Relaxed structures from a DFT study of these cases:
- an N dangling bond (backed by two Si) with added H near the interface of Si3N4 on Si(001)
- an N dangling bond (backed by two Si) near the interface of Si3N4 on Si(001)

They can include metastable forms and reference structures, such as a clean host or a free molecule. Learned potentials proposed many of the starting structures, and made any amorphous part.

A periodic cell (H17N72Si163, charge -1), relaxed in HSE06:
252
Lattice="11.5491 0 0 0 11.5491 0 0.5542 0.4135 28.1478" pbc="T T T"
Si 6.583 8.9 0.034
N 6.866 3.489 0.054
N 11.416 4.973 0.091
H 0.057 5.962 0.191
N 6.588 10.588 0.156
N 4.044 3.912 0.471
N 4.17 0.198 0.579
Si 9.724 0.424 0.81
Si 9.942 4.505 0.977
Si 9.747 8.437 0.974
Si 2.484 3.444 1.135
Si 5.639 3.773 1.222
Si 2.563 11.505 1.236
Si 2.828 7.713 1.346
Si 5.654 11.376 1.413
Si 5.221 7.815 1.56
Si 9.974 2.339 2.225
Si 2.131 5.65 2.341
Si 9.787 6.355 2.367
Si 5.888 5.788 2.513
Si 9.639 10.18 2.488
Si 5.99 1.89 2.582
Si 2.175 9.632 2.586
Si 2.273 1.795 2.703
Si 5.717 9.657 2.944
Si 8.036 2.156 3.726
Si 0.193 6.048 3.701
Si 0.208 2.144 3.792
Si 7.882 6.045 3.766
Si 0.107 9.884 3.771
Si 3.967 5.77 3.888
Si 7.828 9.845 3.957
Si 4.146 1.931 4.06
Si 3.841 9.739 4.232
Si 0.185 4.109 5.111
Si 7.928 4.08 5.115
Si 0.168 7.927 5.138
Si 0.167 0.227 5.199
Si 7.893 0.271 5.227
Si 7.853 7.884 5.238
Si 4.044 3.931 5.304
Si 3.946 7.702 5.319
Si 4.001 0.13 5.502
Si 9.826 4.071 6.513
Si 9.809 7.873 6.549
Si 9.807 0.194 6.602
Si 2.061 4.045 6.567
Si 6.017 4.048 6.559
Si 2.017 7.862 6.614
Si 5.928 7.854 6.596
Si 2.009 0.221 6.697
Si 6.011 0.202 6.686
Si 9.806 2.17 7.914
Si 9.807 5.967 7.929
Si 9.8 9.786 7.949
Si 2.034 2.176 7.994
Si 5.97 2.168 7.979
Si 2.045 5.952 7.96
Si 5.959 5.953 7.956
Si 2.059 9.786 7.976
Si 5.967 9.775 7.974
Si 4.005 2.19 9.302
Si 7.902 2.183 9.312
Si 11.675 2.184 9.35
Si 3.999 5.994 9.284
Si 7.88 5.98 9.302
Si 11.699 5.964 9.334
Si 4.011 9.807 9.304
Si 7.88 9.77 9.34
Si 11.706 9.776 9.353
Si 4.005 0.218 10.597
Si 7.881 0.222 10.599
Si 11.702 0.212 10.625
Si 3.989 4.116 10.683
Si 7.867 4.105 10.703
Si 11.697 4.099 10.74
Si 7.867 7.849 10.733
Si 4.002 7.886 10.699
Si 11.715 7.851 10.744
Si 5.94 0.265 11.919
Si 2.087 0.25 11.957
Si 9.784 0.181 11.967
Si 5.911 4.147 12.041
Si 2.093 4.129 12.088
Si 9.773 4.127 12.084
Si 9.787 7.828 12.108
Si 2.102 7.876 12.121
Si 5.914 7.874 12.088
Si 9.783 2.126 13.267
Si 2.12 2.158 13.344
Si 5.85 2.182 13.292
Si 9.786 9.814 13.342
Si 2.051 9.904 13.329
Si 5.976 9.909 13.272
Si 2.126 5.976 13.595
Si 5.882 5.981 13.563
Si 9.793 5.967 13.597
Si 7.815 2.11 14.509
Si 4.039 10.046 14.546
Si 11.703 2.113 14.595
Si 7.867 9.816 14.681
Si 11.676 9.851 14.715
Si 3.999 2.251 14.775
Si 7.811 5.967 14.941
Si 11.75 5.975 14.987
Si 4.018 5.966 15.097
Si 7.778 0.259 15.903
Si 4.085 8.245 15.949
Si 11.595 0.267 16.009
Si 3.975 0.314 16.062
Si 7.814 3.842 16.05
Si 11.761 3.856 16.143
Si 7.795 8.001 16.209
Si 11.817 8.036 16.224
Si 3.994 3.871 16.561
Si 9.61 0.884 17.194
Si 9.755 3.314 17.228
Si 1.978 11.786 17.34
Si 9.793 8.343 17.42
Si 5.85 8.593 17.449
Si 2.324 8.707 17.376
Si 5.958 11.772 17.367
H 9.797 9.9 17.532
Si 6.147 3.279 17.651
Si 1.891 3.315 17.793
N 5.994 10.203 18.134
N 2.059 10.254 18.152
N 6.239 1.608 18.425
N 1.827 1.654 18.416
N 2.638 7.409 18.484
H 11.639 6.482 18.575
N 5.539 7.463 18.718
N 9.728 4.083 18.819
N 6.607 4.374 18.963
H 6.323 6.869 18.962
N 1.334 4.369 19.099
H 6.239 10.17 19.119
Si 9.885 11.174 19.175
Si 1.107 7.266 19.33
N 11.5 11.375 19.343
N 3.957 5.126 19.432
Si 4.077 6.868 19.39
Si 8.187 4.086 19.683
Si 11.256 4.085 19.73
Si 10.086 8.477 19.739
N 11.778 8.706 19.733
Si 1.308 10.157 19.826
Si 0.928 1.161 19.884
Si 6.402 1.716 20.2
Si 5.309 4.308 20.195
N 9.246 9.973 20.209
Si 2.409 5.024 20.307
N 11.639 2.533 20.441
N 2.565 9.193 20.51
N 7.821 2.617 20.564
N 5.086 2.704 20.702
N 1.671 6.537 20.746
H 3.391 9.745 20.775
N 1.702 11.56 20.93
N 9.311 7.622 21.036
H 6.25 8.727 20.986
N 8.412 4.98 21.142
N 4.169 7.105 21.18
N 10.98 4.859 21.27
N 6.078 0.596 21.496
Si 2.656 7.83 21.45
H 6.505 5.731 21.635
Si 8.488 9.152 21.608
N 6.776 9.34 21.602
N 5.758 5.051 21.689
Si 9.65 6.025 21.738
N 3.012 4.45 21.825
Si 11.192 3.21 21.946
Si 8.313 3.486 21.994
Si 4.922 1.755 22.167
Si 4.273 5.699 22.219
N 4.122 10.5 22.215
Si 5.76 10.602 22.304
Si 2.787 11.487 22.309
N 3.224 1.627 22.384
N 9.732 2.584 22.391
H 11.59 8.769 22.559
Si 2.521 3.112 22.813
H 11.063 11.447 22.85
N 0.826 2.942 23.12
N 11.341 7.922 23.054
N 2.437 8.101 23.067
N 9.023 9.463 23.261
N 9.363 6.328 23.469
N 8.027 3.75 23.714
N 5.468 1.963 23.845
N 8.249 0.892 23.941
Si 9.114 2.353 23.942
N 4.241 5.93 23.929
Si 1.172 7.436 23.92
Si 9.868 8.01 23.863
N 2.096 10.866 23.856
N 10.892 11.473 23.85
N 6.226 10.742 24.045
N 1.404 5.791 24.085
Si 2.745 9.294 24.239
Si 9.238 11.018 24.219
H 4.45 7.893 24.284
N 3.073 3.511 24.372
Si 6.618 0.82 24.491
H 0.616 5.279 24.458
Si 8.423 5.254 24.499
Si 2.848 5.188 24.75
N 4.33 8.787 24.748
Si 12.027 2.728 24.782
Si 0.805 11.518 24.8
N 7.077 6.236 24.904
Si 5.515 5.598 25.021
N 10.326 2.498 25.059
Si 4.463 2.747 25.055
N 1.454 8.448 25.3
Si 5.608 9.735 25.285
N 1.292 1.476 25.545
N 10.142 8.348 25.582
N 5.232 4.095 25.782
N 11.991 4.075 25.851
N 8.838 10.78 25.902
N 9.134 4.815 26.04
N 6.599 0.981 26.234
Si 10.367 3.689 26.247
N 11.893 10.699 26.178
N 3.931 1.693 26.318
N 7.024 8.779 26.316
Si 11.716 9.015 26.254
Si 8.861 9.167 26.381
N 2.834 5.317 26.495
Si 6.803 7.017 26.458
N 4.813 10.541 26.539
N 5.228 6.464 26.579
Si 2.312 1.69 26.936
H 4.04 10.019 26.924
Si 5.053 0.602 27.004
Si 1.436 4.543 27.137
Si 4.456 5.019 27.065
Si 8.022 11.891 27.057
H 10.375 3.218 27.637
Si 8.597 5.024 27.694
N 7.813 6.528 27.717
Si 12.013 11.044 27.844
N 9.049 1.299 27.918
N 2.071 3.159 27.935
N 11.637 9.218 28.042
N 2.044 11.867 28.009
H 7.749 2.933 28.143
H 8.415 7.26 28.081
H 3.005 8.315 28.066
N 8.868 8.942 28.089

A periodic cell (H18N72Si163), relaxed in r2SCAN:
253
Lattice="11.5491 0 0 0 11.5491 0 0.5542 0.4135 28.1478" pbc="T T T"
N 6.85 3.513 0.048
N 11.402 5.017 0.089
Si 6.582 8.931 0.054
H 0.074 5.996 0.231
N 6.584 10.62 0.154
N 4.031 3.92 0.476
N 4.166 0.216 0.582
Si 9.723 0.451 0.81
Si 9.932 4.537 0.985
Si 9.743 8.452 0.987
Si 2.468 3.462 1.149
Si 5.63 3.79 1.229
Si 2.558 11.52 1.246
Si 2.813 7.733 1.327
Si 5.652 11.404 1.421
Si 5.209 7.836 1.554
Si 9.97 2.364 2.228
Si 2.119 5.674 2.341
Si 9.772 6.379 2.379
Si 5.876 5.81 2.513
Si 9.63 10.203 2.489
Si 5.987 1.913 2.588
Si 2.161 9.644 2.583
Si 2.263 1.81 2.711
Si 5.709 9.677 2.943
Si 8.031 2.176 3.729
Si 0.182 6.069 3.704
Si 0.199 2.161 3.797
Si 7.867 6.063 3.77
Si 0.096 9.903 3.773
Si 3.955 5.79 3.889
Si 7.819 9.863 3.956
Si 4.138 1.947 4.061
Si 3.831 9.753 4.229
Si 0.176 4.127 5.112
Si 7.918 4.098 5.116
Si 0.156 7.947 5.14
Si 0.157 0.244 5.202
Si 7.883 0.289 5.227
Si 7.841 7.903 5.24
Si 4.034 3.948 5.302
Si 3.935 7.72 5.322
Si 3.99 0.143 5.5
Si 9.817 4.088 6.513
Si 9.796 7.89 6.549
Si 9.796 0.209 6.602
Si 2.052 4.061 6.565
Si 6.006 4.063 6.557
Si 2.006 7.879 6.613
Si 5.917 7.87 6.598
Si 2.001 0.237 6.697
Si 6 0.217 6.685
Si 9.795 2.185 7.913
Si 9.795 5.984 7.927
Si 9.789 9.801 7.949
Si 2.025 2.192 7.994
Si 5.958 2.183 7.976
Si 2.034 5.967 7.955
Si 5.947 5.966 7.954
Si 2.049 9.802 7.976
Si 5.956 9.79 7.973
Si 3.996 2.205 9.302
Si 7.889 2.196 9.309
Si 11.666 2.198 9.347
Si 3.986 6.006 9.278
Si 7.869 5.993 9.298
Si 11.689 5.977 9.328
Si 4 9.822 9.302
Si 7.867 9.784 9.337
Si 11.696 9.79 9.349
Si 3.997 0.233 10.595
Si 7.867 0.235 10.595
Si 11.694 0.225 10.621
Si 3.976 4.133 10.681
Si 7.854 4.118 10.701
Si 11.681 4.114 10.736
Si 3.992 7.897 10.691
Si 7.853 7.861 10.727
Si 11.709 7.863 10.736
Si 5.93 0.277 11.921
Si 9.773 0.194 11.956
Si 2.079 0.26 11.953
Si 5.898 4.168 12.037
Si 2.075 4.142 12.081
Si 9.758 4.138 12.084
Si 9.778 7.834 12.092
Si 2.095 7.887 12.114
Si 5.899 7.883 12.083
Si 9.762 2.132 13.263
Si 2.101 2.17 13.335
Si 5.827 2.204 13.282
Si 9.777 9.819 13.316
Si 2.059 9.913 13.325
Si 5.959 9.914 13.267
Si 2.118 5.987 13.589
Si 5.872 5.997 13.569
Si 9.776 5.984 13.592
Si 7.788 2.134 14.498
Si 11.686 2.123 14.59
Si 4.036 10.055 14.565
Si 7.864 9.804 14.654
Si 11.668 9.851 14.683
Si 3.976 2.277 14.764
Si 7.802 5.992 14.952
Si 11.738 5.982 14.972
Si 4.003 5.974 15.096
Si 7.756 0.247 15.847
Si 11.598 0.251 15.984
Si 7.816 3.865 16.048
Si 4.095 8.241 15.959
Si 3.977 0.352 16.059
Si 11.746 3.87 16.131
Si 7.811 8.029 16.235
Si 11.797 8.045 16.196
Si 3.987 3.876 16.569
Si 9.584 0.9 17.109
Si 9.756 3.333 17.232
Si 2.292 8.672 17.336
Si 1.973 11.8 17.323
Si 9.817 8.376 17.445
Si 5.969 11.796 17.35
Si 5.861 8.615 17.463
Si 6.157 3.303 17.639
H 9.816 9.932 17.556
Si 1.86 3.339 17.778
N 5.99 10.239 18.149
N 2.024 10.264 18.154
N 1.724 1.641 18.419
N 6.269 1.623 18.408
N 2.596 7.397 18.477
H 11.545 6.548 18.709
N 9.757 4.067 18.844
N 5.523 7.538 18.77
N 6.623 4.388 18.956
H 5.511 10.241 19.049
N 1.337 4.431 19.069
Si 9.603 11.258 19.134
H 6.336 7.108 19.201
N 3.971 5.141 19.426
Si 4.075 6.89 19.41
Si 1.102 7.275 19.379
Si 8.198 4.101 19.686
Si 11.287 4.135 19.76
Si 10.139 8.552 19.763
N 11.869 8.8 19.819
N 11.071 11.718 19.761
Si 0.916 1.227 19.929
Si 1.633 10.029 19.852
Si 6.41 1.716 20.19
Si 5.321 4.303 20.177
N 9.171 9.983 20.194
Si 2.432 5.021 20.304
N 11.797 2.651 20.537
N 2.894 9.123 20.466
N 7.818 2.631 20.57
N 5.063 2.69 20.656
H 11.107 11.231 20.651
N 1.721 6.553 20.771
H 6.264 8.856 20.873
N 1.722 11.492 20.85
N 9.344 7.659 21.03
H 3.598 9.733 20.992
N 8.42 5.009 21.137
N 4.237 7.037 21.228
N 10.995 4.928 21.289
N 6.077 0.6 21.487
Si 2.755 7.796 21.484
Si 8.462 9.156 21.615
N 6.753 9.321 21.634
N 5.785 4.97 21.711
H 6.501 5.687 21.666
Si 9.652 6.062 21.741
N 3.013 4.427 21.819
Si 11.206 3.292 21.995
Si 8.3 3.518 22
Si 4.905 1.765 22.143
Si 4.303 5.631 22.245
N 4.13 10.528 22.201
N 3.188 1.627 22.35
Si 5.776 10.615 22.321
Si 2.784 11.493 22.324
N 9.741 2.635 22.389
H 11.584 8.801 22.573
Si 2.502 3.113 22.825
H 11.044 11.531 22.858
N 11.333 7.948 23.058
N 2.418 8.162 23.051
N 0.817 2.969 23.168
N 9.012 9.481 23.26
N 9.357 6.351 23.471
N 8.013 3.773 23.72
N 5.445 1.974 23.826
N 8.241 0.916 23.916
Si 9.109 2.379 23.94
N 4.239 5.929 23.936
Si 1.169 7.454 23.908
Si 9.862 8.03 23.876
N 2.089 10.882 23.858
N 10.886 11.495 23.859
N 6.222 10.762 24.048
N 1.407 5.807 24.062
H 4.465 7.923 24.244
Si 9.225 11.041 24.217
Si 2.732 9.303 24.277
N 3.078 3.521 24.369
H 0.609 5.3 24.428
Si 6.612 0.847 24.485
Si 8.412 5.28 24.506
N 4.332 8.8 24.738
Si 12.005 2.745 24.819
Si 2.84 5.197 24.755
Si 0.798 11.539 24.814
N 7.069 6.27 24.901
Si 5.516 5.614 25.035
N 10.304 2.51 25.077
Si 4.463 2.766 25.059
N 1.454 8.452 25.305
Si 5.606 9.748 25.293
N 1.283 1.493 25.56
N 10.137 8.364 25.591
N 5.24 4.107 25.791
N 11.972 4.104 25.864
N 8.834 10.804 25.898
N 9.119 4.841 26.045
N 6.593 1.009 26.226
N 11.896 10.704 26.182
N 3.923 1.717 26.322
Si 10.346 3.713 26.259
N 7.015 8.806 26.316
Si 11.716 9.018 26.272
Si 8.855 9.191 26.387
N 2.827 5.33 26.494
Si 6.793 7.046 26.465
N 4.792 10.569 26.526
N 5.221 6.483 26.589
Si 5.045 0.627 27.007
Si 2.305 1.713 26.951
H 4.045 10.035 26.952
Si 1.422 4.573 27.147
Si 4.452 5.034 27.075
Si 8.018 11.921 27.055
H 10.364 3.249 27.647
Si 8.587 5.051 27.705
N 7.808 6.556 27.718
N 9.051 1.329 27.908
N 2.05 3.182 27.943
Si 12.013 11.059 27.854
H 2.992 8.336 28.045
N 2.045 11.882 28.012
H 7.732 2.956 28.132
H 8.409 7.286 28.093
N 8.865 8.973 28.096
N 11.639 9.224 28.054

A periodic cell (H18N72Si163, charge +1, net moment 1 μB), relaxed in r2SCAN:
253
Lattice="11.5491 0 0 0 11.5491 0 0.5542 0.4135 28.1478" pbc="T T T"
N 6.867 3.53 0.024
Si 6.564 8.949 0.028
N 11.412 5.018 0.096
N 6.568 10.639 0.121
H 0.1 5.991 0.251
N 4.041 3.927 0.46
N 4.161 0.219 0.569
Si 9.722 0.447 0.789
Si 9.926 4.551 0.967
Si 9.72 8.465 0.954
Si 2.483 3.451 1.134
Si 5.644 3.796 1.205
Si 2.553 11.518 1.228
Si 2.814 7.723 1.319
Si 5.651 11.412 1.404
Si 5.212 7.833 1.534
Si 9.966 2.363 2.219
Si 2.127 5.662 2.34
Si 9.768 6.387 2.373
Si 5.884 5.807 2.5
Si 9.632 10.192 2.485
Si 5.995 1.916 2.573
Si 2.162 9.632 2.574
Si 2.268 1.804 2.704
Si 5.716 9.671 2.925
Si 8.036 2.159 3.724
Si 0.184 6.049 3.692
Si 0.203 2.144 3.784
Si 7.872 6.048 3.764
Si 0.097 9.881 3.762
Si 3.967 5.768 3.882
Si 7.82 9.849 3.95
Si 4.148 1.928 4.05
Si 3.837 9.737 4.214
Si 0.179 4.108 5.11
Si 7.927 4.078 5.114
Si 0.163 7.922 5.14
Si 0.162 0.222 5.193
Si 7.893 0.27 5.226
Si 7.851 7.884 5.238
Si 4.045 3.925 5.3
Si 3.952 7.695 5.314
Si 4.004 0.119 5.492
Si 9.826 4.057 6.514
Si 9.805 7.859 6.549
Si 9.806 0.178 6.598
Si 2.062 4.029 6.56
Si 6.02 4.029 6.557
Si 2.019 7.849 6.606
Si 5.93 7.839 6.596
Si 2.01 0.202 6.684
Si 6.011 0.184 6.681
Si 9.808 2.149 7.915
Si 9.809 5.949 7.933
Si 9.804 9.769 7.948
Si 5.973 2.144 7.977
Si 2.035 2.151 7.983
Si 2.053 5.932 7.954
Si 5.963 5.929 7.956
Si 2.066 9.769 7.971
Si 5.97 9.755 7.971
Si 7.905 2.149 9.312
Si 4.005 2.154 9.289
Si 11.682 2.151 9.344
Si 7.885 5.948 9.308
Si 11.708 5.935 9.331
Si 4.005 5.958 9.28
Si 7.882 9.738 9.335
Si 11.712 9.744 9.346
Si 4.017 9.772 9.3
Si 4.013 0.184 10.587
Si 7.887 0.182 10.597
Si 11.714 0.176 10.619
Si 3.993 4.069 10.672
Si 7.875 4.063 10.709
Si 11.713 4.061 10.734
Si 4.011 7.847 10.692
Si 7.869 7.819 10.734
Si 11.726 7.82 10.74
Si 2.101 0.203 11.95
Si 5.944 0.221 11.915
Si 5.909 4.086 12.035
Si 9.796 11.671 11.959
Si 2.108 4.081 12.089
Si 9.793 4.073 12.084
Si 2.117 7.83 12.115
Si 5.914 7.827 12.092
Si 9.795 7.783 12.102
Si 2.143 2.103 13.341
Si 5.877 2.126 13.302
Si 9.803 2.059 13.257
Si 9.794 9.759 13.346
Si 2.07 9.855 13.322
Si 5.973 9.867 13.267
Si 2.138 5.931 13.593
Si 5.878 5.912 13.551
Si 9.8 5.918 13.585
Si 7.847 2.021 14.52
Si 11.727 2.023 14.586
Si 4.044 10.019 14.566
Si 7.858 9.737 14.669
Si 11.706 9.776 14.708
Si 4.021 2.195 14.783
Si 7.807 5.846 14.912
Si 11.762 5.924 14.98
Si 4.024 5.925 15.108
Si 7.852 11.718 15.911
Si 4.12 8.217 15.966
Si 11.637 11.725 16.011
Si 4.013 0.28 16.114
Si 7.869 3.742 16.068
Si 11.719 3.791 16.087
Si 7.772 7.865 16.137
Si 11.838 7.977 16.238
Si 3.997 3.806 16.565
H 9.608 9.788 17.12
Si 9.682 0.679 17.28
Si 9.8 3.154 17.274
Si 9.74 8.3 17.303
Si 2.36 8.678 17.392
Si 6.029 11.701 17.383
Si 1.992 11.787 17.395
Si 5.907 8.528 17.459
Si 6.176 3.218 17.636
Si 1.811 3.309 17.726
N 6.074 10.132 18.17
N 2.107 10.246 18.249
N 6.284 1.549 18.444
N 1.628 1.639 18.47
N 2.773 7.433 18.542
N 5.659 7.375 18.733
H 6.388 6.669 18.802
N 9.813 3.997 18.861
N 6.657 4.335 18.934
N 1.343 4.526 18.93
H 11.587 7.179 18.895
H 6.789 10.095 18.907
N 4.025 5.097 19.427
Si 4.183 6.831 19.402
N 11.132 9.889 19.434
Si 9.927 11.154 19.399
Si 1.357 7.33 19.538
Si 9.822 8.713 19.61
Si 8.234 4.066 19.661
Si 11.338 4.248 19.75
Si 1.245 10.148 19.788
Si 0.786 1.366 20.045
N 8.748 10.076 20.117
N 10.672 0.872 20.216
Si 6.426 1.683 20.209
Si 5.378 4.3 20.18
Si 2.478 4.89 20.258
H 10.051 1.653 20.397
N 1.637 8.731 20.545
N 7.835 2.616 20.601
N 0.514 2.925 20.649
N 5.114 2.702 20.689
N 1.753 6.33 20.813
N 1.595 11.534 20.8
H 4.009 10.248 20.864
N 9.3 7.758 20.978
H 6.127 8.648 21.046
N 8.401 5.046 21.076
N 4.165 7.172 21.177
N 10.96 5.066 21.26
N 6.001 0.558 21.495
Si 2.587 7.724 21.525
H 6.527 5.791 21.597
Si 8.352 9.212 21.594
N 5.79 5.1 21.658
Si 9.603 6.148 21.673
N 6.627 9.213 21.732
N 3.1 4.372 21.806
N 3.995 10.392 21.876
Si 11.257 3.485 22.037
Si 8.307 3.585 21.983
Si 4.893 1.792 22.145
Si 4.294 5.702 22.206
Si 2.661 11.471 22.223
Si 5.707 10.569 22.283
N 3.179 1.573 22.354
N 9.792 2.772 22.371
H 11.602 8.763 22.481
Si 2.512 3.104 22.828
H 11.035 11.563 22.793
N 11.315 7.968 23.041
N 2.42 8.074 23.111
N 0.827 3.037 23.21
N 8.972 9.535 23.224
N 9.295 6.413 23.408
N 7.998 3.804 23.696
N 8.229 0.939 23.847
N 5.448 2.03 23.806
Si 9.825 8.079 23.821
N 2.106 10.835 23.8
N 10.9 11.519 23.803
Si 9.111 2.409 23.892
N 4.224 5.943 23.911
Si 1.111 7.425 23.925
N 6.058 10.82 23.994
N 1.362 5.782 24.084
H 4.443 7.918 24.237
Si 9.236 11.076 24.167
Si 2.676 9.243 24.311
Si 6.595 0.878 24.432
N 3.087 3.523 24.369
H 0.597 5.268 24.508
Si 8.395 5.324 24.466
Si 2.83 5.197 24.738
N 4.309 8.818 24.689
Si 11.989 2.738 24.832
Si 0.807 11.534 24.765
N 7.047 6.298 24.879
Si 5.5 5.635 25.012
N 10.28 2.506 25.065
Si 4.474 2.791 25.058
N 1.413 8.427 25.322
Si 5.565 9.767 25.278
N 1.298 1.48 25.527
N 10.104 8.39 25.547
N 5.246 4.132 25.785
N 8.82 10.834 25.848
N 11.949 4.077 25.9
N 9.117 4.885 26.002
N 11.896 10.708 26.14
N 6.586 1.004 26.18
Si 10.306 3.721 26.239
N 3.933 1.725 26.307
N 6.991 8.837 26.277
Si 11.67 9.029 26.252
Si 8.828 9.221 26.343
Si 6.773 7.071 26.437
N 2.818 5.331 26.481
N 4.762 10.572 26.521
N 5.198 6.513 26.567
Si 2.313 1.711 26.928
Si 5.045 0.63 26.99
H 4.038 10.036 26.98
Si 8.012 11.934 27.018
Si 4.447 5.056 27.062
Si 1.422 4.569 27.152
H 10.246 3.261 27.628
Si 8.587 5.084 27.668
N 7.793 6.582 27.687
Si 12.008 11.066 27.816
N 9.044 1.321 27.898
N 2.062 3.174 27.932
H 2.983 8.318 28.038
N 11.611 9.239 28.023
N 2.043 11.879 27.99
H 7.753 2.974 28.107
H 8.391 7.311 28.067
N 8.848 9 28.057
